Relaxed structures: amorphous As40Ge6Se54

A learned potential made each cell by melting and quenching, and set its density. DFT then relaxed only the atoms.

A cell of the glass (As32Ge5Se43), relaxed in r2SCAN-D3:
80
Lattice="13.4259 0 0 0 13.4259 0 0 0 13.4259" pbc="T T T"
Se 10.433 1.143 0.102
As 8.71 2.738 0.526
Ge 1.575 3.479 0.499
Se 2.128 12.666 0.723
As 11.134 10.349 1.016
Se 12.773 3.999 1.109
As 12.916 8.582 1.314
Se 6.592 9.681 1.446
As 12.247 1.696 1.527
As 7.629 11.885 1.632
Se 3.897 11.463 1.701
Ge 8.721 8.325 1.812
As 5.472 13.302 1.859
As 4.303 4.365 2.122
As 0.291 11.954 2.119
As 2.552 6.111 2.293
Se 4.206 7.823 2.295
Se 2.745 2.536 2.384
Se 7.873 6.182 2.367
Se 0.953 9.761 2.824
Se 8.91 2.838 2.927
Se 10.124 9.093 3.412
As 11.05 2.043 3.633
Ge 5.938 6.776 3.605
Se 10.624 13.096 3.773
Se 0.921 13.091 4.128
Se 5.363 4.569 4.309
Se 4.42 0.593 5.272
As 2.712 6.022 5.312
Se 0.57 7.075 5.388
Se 6.147 8.32 5.374
As 12.328 12.812 5.464
Se 12.156 10.415 5.556
As 3.971 11.713 5.853
Se 2.268 3.767 6.066
As 9.805 10.462 6.203
As 8.154 13.335 6.233
Se 8.604 2.268 6.379
Se 10.87 6.984 6.639
As 7.317 6.756 6.825
Se 1.928 12.026 7.135
As 4.906 1.805 7.279
As 3.434 6.837 7.555
As 13.077 7.066 7.616
Se 5.452 11.224 7.674
Se 9.735 12.328 7.747
Se 5.484 5.626 7.937
Ge 6.379 13.415 7.906
As 10.191 8.811 8.03
As 13.395 4.653 8.232
As 2.421 4.609 8.332
As 9.557 2.567 8.538
Se 7.913 8.282 8.599
Se 9.265 4.728 8.779
As 12.948 11.181 8.934
Se 3.201 1.605 8.952
Se 12.975 1.418 9.21
As 2.797 12.657 9.26
Se 1.297 9.617 9.513
Se 7.351 0.577 9.994
As 0.523 12.936 10.341
Se 12.918 4.974 10.567
As 11.411 10.332 10.766
As 13.154 8.463 10.981
As 12.792 2.658 11.289
Se 6.364 4.203 11.373
Se 4.885 10.991 11.433
As 8.129 5.753 11.666
Se 4.902 7.717 11.755
Ge 6.285 12.883 11.783
Se 1.652 2.123 12.014
As 6.486 9.401 12.152
Se 12.085 11.719 12.546
Se 8.289 12.178 12.807
Se 0.962 9.114 12.897
As 6.043 5.924 12.998
Se 9.769 4.745 13.14
Se 5.219 1.007 13.21
Se 9.894 8.628 13.172
Se 2.44 5.577 13.3

A cell of the glass (As32Ge5Se43), relaxed in r2SCAN-D3:
80
Lattice="13.4259 0 0 0 13.4259 0 0 0 13.4259" pbc="T T T"
As 8.403 3.733 0.724
As 12.017 12.738 0.874
As 7.475 7.324 0.96
As 5.072 8.245 1.052
Se 0.916 13.194 1.518
As 6.362 13.15 1.719
Se 5.56 2.05 1.752
Se 2.282 5.445 1.77
As 2.447 7.708 1.763
As 4.249 11.763 1.979
Se 12.016 10.782 2.333
Se 10.945 1.055 2.553
Se 5.72 9.932 2.594
As 9.711 10.136 2.585
Se 10.465 7.837 2.683
Se 7.09 6.12 2.975
As 7.038 2.335 3.689
Se 3.998 4.555 3.71
As 0.887 13.39 3.933
Se 2.658 8.228 4.04
As 6.492 13.357 4.214
Se 0.677 2.331 4.34
As 8.971 6.881 4.334
Se 9.977 4.696 4.368
As 11.696 13.254 4.387
As 3.994 0.124 4.842
As 9.061 12.714 4.924
Se 9.172 10.356 4.997
Ge 3.946 6.51 5.09
Se 5.733 3.545 5.292
Se 12.911 9.32 5.484
Se 3.76 11.316 5.611
As 12.322 1.792 5.858
Se 5.966 7.603 5.855
Se 13.314 5.415 6.332
Ge 10.977 4.971 6.522
Se 4.328 1.241 6.938
As 8.588 2.119 6.936
Ge 12.638 7.575 7.034
Se 3.097 6.015 7.269
As 0.599 10.48 7.304
Se 8.918 13.136 7.26
Se 10.315 7.089 7.409
As 0.266 0.433 7.47
As 5.223 11.277 7.57
Ge 4.847 7.458 7.945
Se 12.239 12.002 7.899
As 10.601 3.094 8.04
As 3.564 12.92 8.447
Se 3.984 9.57 8.715
Se 0.335 8.597 8.831
Se 7.43 2.477 8.997
Se 1.495 3.262 9.223
Se 8.256 9.223 9.315
As 13.12 1.645 9.572
Se 6.132 6.508 9.748
As 9.122 4.051 9.788
As 10.608 9.235 9.993
Se 4.969 4.498 10.131
Se 12.135 5.661 10.091
Se 4.657 0.707 10.254
As 7.357 11.208 10.349
Ge 2.658 1.892 10.791
Se 9.337 12.432 10.807
Se 0.993 0.261 11.107
Se 2.152 6.678 11.314
As 10.634 7.097 11.37
As 10.044 2.438 11.491
Se 12.66 11.214 12.025
As 0.158 5.577 12.091
As 10.416 10.596 12.063
As 3.921 5.232 12.193
As 4.922 9.506 12.352
Se 7.906 2.018 12.555
Se 7.067 10.498 12.653
Se 2.973 3.111 12.793
Se 7.23 5.481 12.896
Se 12.486 7.582 12.855
Se 3.431 11.152 13.233
Se 10.669 3.908 13.298

A cell of the glass (As32Ge5Se43), relaxed in r2SCAN-D3:
80
Lattice="13.4259 0 0 0 13.4259 0 0 0 13.4259" pbc="T T T"
Ge 6.142 11.536 0.042
Se 9.937 6.211 0.17
Se 1.973 5.555 0.343
Se 5.862 6.646 0.326
Se 10.271 9.986 0.58
Se 5.368 0.209 0.741
As 12.645 9.602 0.769
Se 0.042 11.818 0.76
Se 7.339 3.561 1.301
Se 1.307 2.341 1.562
As 9.282 8.063 1.601
As 12.729 3.634 1.738
Se 6.284 10.086 1.9
As 5.574 5.047 2.166
Se 11.398 1.786 2.46
Se 2.974 12.551 2.913
As 11.186 7.624 3.102
As 0.529 12.157 3.156
Se 4.379 7.605 3.422
As 7.647 11.432 3.409
As 6.676 6.792 3.52
As 9.841 3.12 3.682
Se 11.075 11.892 3.739
Se 13.27 4.698 3.934
Se 0.807 9.885 3.949
As 10.761 9.755 4.425
As 3.842 11.218 4.728
Se 9.936 6.444 4.777
Se 5.993 12.351 4.891
Se 8.382 9.709 4.976
Se 6.157 3.554 5.133
Se 9.157 1.33 5.156
Se 0.193 1.617 5.276
As 11.361 4.464 5.259
As 3.841 6.467 5.502
As 6.254 5.856 5.804
As 12.857 9.848 5.905
As 3.278 13.228 6.155
Se 0.327 7.621 6.336
As 0.805 12.959 6.37
As 7.948 2.826 6.615
Se 4.038 8.403 6.926
Se 3.061 2.933 7.097
As 0.639 2.906 7.275
Se 6.415 1.283 7.629
Se 10.74 12.235 7.745
As 1.868 8.448 8.002
Se 10.711 8.765 8.139
Se 3.79 12.453 8.423
As 0.323 0.746 8.476
Se 7.344 11.196 8.539
As 2.264 6.092 8.655
As 8.749 7.465 8.765
As 9.84 0.709 8.861
As 7.46 0.062 9.416
Se 3.392 2.912 9.418
Se 10.388 5.842 9.421
Ge 2.51 0.674 9.526
As 10.496 10.672 9.56
As 9.158 3.836 9.95
Se 0.449 5.834 10.24
Se 3.967 6.477 10.327
Se 12.815 10.852 10.331
Ge 7.144 10.337 10.719
Se 7.182 4.621 10.99
Se 8.323 8.299 10.993
As 10.708 0.216 11.166
Se 12.241 2.109 11.207
Ge 2.066 6.705 11.725
Se 4.981 10.372 11.743
As 12.852 8.956 11.821
Se 2.518 0.167 11.852
As 4.787 1.057 12.003
As 10.403 3.405 12.057
Se 1.802 9.023 12.11
Se 8.184 11.814 12.266
Se 9.029 1.451 12.396
As 1.851 3.297 12.812
Se 4.248 3.232 12.9
Ge 7.742 5.314 13.21

A cell of the glass (As32Ge4Se43), relaxed in r2SCAN-D3:
79
Lattice="13.3759 0 0 0 13.3759 0 0 0 13.3759" pbc="T T T"
Se 0.035 13.105 0.092
Se 4.049 8.16 0.158
As 2.288 12.358 0.171
As 0.999 4.6 0.813
As 6.114 8.979 1.158
Se 10.04 5.651 1.288
Se 5.07 2.42 1.671
As 6.651 12.719 1.652
As 12.155 9.664 1.836
Se 2.921 5.231 1.976
As 9.697 3.564 2.429
Se 1.009 8.828 2.493
Se 2.598 12.864 2.498
As 8.611 11.431 2.564
As 2.985 2.909 2.797
As 10.363 13.253 2.863
Ge 4.758 11.934 3.066
As 6.874 2.111 3.171
Se 4.667 9.61 3.212
Se 10.674 8.482 3.309
Se 11.695 3.984 3.688
Se 7.713 4.284 3.67
Se 11.93 11.975 4.179
Se 9.499 1.084 4.762
As 0.659 8.57 4.851
Ge 10.453 10.25 4.921
Se 8.204 10.991 4.873
Ge 5.452 1.636 5.131
Se 3.65 3.202 5.056
Se 2.417 6.9 5.126
As 11.638 2.113 5.23
Se 4.849 12.72 5.335
Se 9.177 6.799 5.602
Se 1.756 10.644 5.58
As 5.88 7.36 6.798
Se 10.9 3.643 6.911
As 11.113 7.27 6.924
As 7.648 5.572 6.98
Se 6.612 2.214 7.113
Se 11.054 9.71 7.127
Se 1.452 0.689 7.348
Se 1.005 4.312 7.505
As 2.149 6.527 7.494
As 1.582 10.189 7.909
Se 4.413 5.819 8.015
As 6.256 0.16 8.322
Se 3.975 10.033 8.293
Se 7.071 8.693 8.424
Se 8.517 12.705 8.389
As 2.291 2.626 8.654
As 10.956 2.265 8.88
Se 10.406 6.724 9.143
As 1.527 12.432 9.106
As 8.01 6.613 9.209
Se 8.886 3.278 9.504
Se 12.543 12.399 9.612
As 12.402 3.841 10.25
Se 9.84 10.127 10.441
As 0.691 2.047 10.492
Se 5.969 1.057 10.561
Se 3.831 9.74 10.63
As 8.171 11.834 10.617
As 2.715 6.074 10.853
Ge 8.078 1.917 11.26
As 4.706 7.574 11.324
Se 3.928 4.161 11.607
Se 9.436 0.121 11.947
Se 13.343 9.536 11.947
As 12.196 11.652 11.883
Se 3.397 0.84 12.408
As 2.078 2.861 12.356
Se 11.486 3.149 12.389
As 9.729 4.858 12.414
Se 0.869 6.213 12.487
Se 7.935 7.809 12.545
As 9.453 9.553 12.804
Se 7.77 3.51 12.992
As 11.659 8.281 13.175
Se 6.078 11.108 13.367

A cell of the glass (As32Ge5Se44), relaxed in r2SCAN-D3:
81
Lattice="13.4868 0 0 0 13.4868 0 0 0 13.4868" pbc="T T T"
Se 11.231 7.538 0.208
As 4.792 2.751 0.264
Se 11.352 12.508 0.278
As 9.702 1.756 0.354
As 5.471 0.412 0.747
Se 2.551 1.946 0.705
Se 7.918 3.412 0.725
As 4.098 7.524 1.433
Se 7.95 7.713 1.691
Se 2.898 11.607 1.732
Se 1.115 4.955 1.8
Se 9.107 9.713 2.043
As 7.364 11.364 1.98
As 0.545 11.737 2.038
Se 3.094 5.676 2.785
Se 13.285 8.425 2.835
Se 0.147 0.441 3.039
As 12.812 6.067 3.005
Ge 7.817 3.083 3.081
Se 5.91 10.25 3.544
Se 9.659 1.761 3.757
Se 5.683 2.189 3.8
Se 8.118 5.108 4.31
As 6.693 0.078 4.452
As 4.614 12.078 4.51
As 1.704 0.299 4.866
As 5.865 5.595 5.068
Se 0.224 6.049 5.24
As 0.326 8.449 5.184
Se 2.731 8.655 5.242
Se 9.56 11.274 5.402
Se 0.72 11.906 6.024
Se 0.499 2.005 6.068
As 9.311 2.615 6.081
Se 8.167 9.489 6.085
Se 11.152 4.198 6.191
Se 3.24 4.577 6.602
Ge 2.536 10.513 6.685
Se 6.901 0.486 6.789
As 5.5 3.791 6.773
Se 4.72 11.408 6.829
Se 6.314 7.062 6.951
As 9.706 5.92 7.065
Ge 8.958 12.823 7.086
Se 10.624 0.984 7.284
Ge 2.162 2.717 7.612
Se 3.833 1.151 8.203
As 11.732 6.832 8.237
Se 11.403 9.221 8.315
Ge 9.049 9.494 8.296
Se 8.607 4.457 8.636
As 6.31 5.333 8.621
Se 1.656 9.668 8.747
Se 8.653 11.686 9.128
As 1.156 5.699 9.33
Se 1.091 3.3 9.625
Se 7.939 8.093 9.827
Se 3.289 6.467 10.116
As 1.997 11.64 10.091
As 5.509 12.9 10.34
Se 12.485 0.591 10.524
As 11.139 6.206 10.549
As 3.639 1.104 10.625
Se 4.237 10.902 10.704
As 11.296 2.684 10.869
Se 5.031 2.941 11.321
As 9.224 1.346 11.424
Se 13.419 5.884 11.4
As 11.379 8.494 11.441
As 10.666 12.76 11.411
As 8.976 9.083 11.805
Se 0.552 10.797 11.846
As 3.069 5.879 12.412
As 6.858 12.917 12.483
Se 5.329 6.387 13.132
As 8.963 6.977 13.123
Se 11.569 3.161 13.222
As 0.183 12.769 13.257
Se 2.33 7.984 13.408
As 3.237 13.224 13.448
Se 6.175 10.791 13.451

A cell of the glass (As32Ge5Se43), relaxed in r2SCAN-D3:
80
Lattice="13.4259 0 0 0 13.4259 0 0 0 13.4259" pbc="T T T"
Se 0.176 13.259 0
Se 8.305 2.411 0.091
Se 12.787 9.738 0.153
As 13.214 2.178 0.393
Se 9.993 12.201 0.526
Se 9.267 4.481 0.631
Se 8.908 8.624 0.798
As 1.643 9.231 0.76
Se 4.941 8.64 1.588
Se 4.718 2.607 1.801
As 8.565 10.773 1.844
Se 4.861 12.385 1.755
As 13.396 4.753 2.515
Se 0.203 2.331 2.714
Se 2.341 5.025 2.725
Ge 9.251 4.72 3.029
Ge 5.562 0.795 3.089
Ge 4.805 10.469 3.136
Se 10.54 6.601 3.274
Se 12.88 12.22 3.27
Se 7.856 0.601 3.377
As 2.291 7.339 3.381
Se 6.961 4.927 3.636
Se 9.994 10.234 3.721
As 1.743 12.626 3.902
Se 0.062 7.609 4.209
Se 10.295 2.949 4.252
Se 2.749 10.451 4.383
As 8.19 8.821 4.55
As 12.733 5.425 4.837
Se 6.31 10.351 4.957
Se 4.325 0.959 5.15
As 11.701 12.679 5.35
As 8.522 1.855 5.359
As 3.787 7.162 5.385
As 6.753 3.643 5.602
As 3.464 4.753 5.766
Se 13.052 1.057 6.231
Se 1.13 4.51 6.332
As 13.217 10.951 6.377
As 1.411 12.871 6.36
Se 5.842 13.345 6.596
Ge 8.977 9.5 6.83
Se 9.03 11.874 6.947
As 2.172 8.041 7.026
As 8.005 5.215 7.088
Se 11.073 8.41 7.103
Se 6.093 6.486 7.778
As 4.264 4.925 8.129
Se 6.651 1.488 8.237
Se 10.083 2.553 8.19
Se 3.737 9.538 8.15
Se 12.922 11.225 8.74
Se 7.673 9.239 8.803
As 2.373 6.332 8.858
As 7.576 11.657 8.896
As 11.695 4.187 8.965
Se 3.621 0.004 9.134
As 8.294 3.874 9.134
As 11.38 9.441 9.267
As 4.836 1.905 9.865
Se 9.961 5.394 10.116
Se 12.9 7.748 10.13
As 2.996 8.383 10.141
As 1.367 2.59 10.436
Se 12.445 2.384 10.466
Se 9.12 12.672 10.518
As 1.696 0.119 10.566
Se 4.969 7.726 11.387
As 10.161 10.983 11.852
Se 5.522 0.916 11.992
As 8.293 9.278 12.024
Se 6.679 11.057 12.278
Se 2.79 10.753 12.478
As 12.572 7.564 12.567
Se 2.021 2.851 12.841
Ge 4.88 9.621 12.816
As 2.556 0.287 12.901
Se 1.489 7.106 13.033
As 6.003 2.976 13.198
